Relaxed structures: F-43m GaSb(110) on F-43m InAs(110)

1 cell of GaSb(110) on 1 of InAs(110), with [1-10] along [1-10]; the film is strained by −0.4% and −0.4% in the plane and +0.3% along its normal. The learned potential PET-MAD placed the film on the substrate, for up to three pairs of terminations. DFT then relaxed up to 6 Å on each side of the interface, with the rest of the substrate held and the rest of the film rigid, and the same atoms of each slab alone.

The strained slab of F-43m GaSb(110) alone (11 Ga and 11 Sb atoms), relaxed in r2SCAN+rVV10:
22
Lattice="4.3047 0 0 0 6.0877 0 0 0 35.84" pbc="T T F"
Sb 4.296 4.545 6.815
Ga 2.142 3.266 7.594
Ga 4.304 5.82 9.16
Sb 2.151 1.276 9.288
Ga 2.151 2.818 11.439
Sb 4.303 4.355 11.401
Sb 2.149 1.29 13.589
Ga 4.302 5.849 13.589
Ga 2.149 2.806 15.755
Sb 4.301 4.334 15.755
Sb 2.149 1.29 17.921
Ga 4.302 5.849 17.921
Ga 2.149 2.806 20.087
Sb 4.301 4.334 20.087
Sb 2.149 1.29 22.253
Ga 4.302 5.849 22.253
Ga 2.151 2.82 24.401
Sb 4.303 4.356 24.439
Sb 2.15 1.274 26.548
Ga 0 5.818 26.681
Ga 2.145 3.263 28.243
Sb 4.297 4.545 29.026
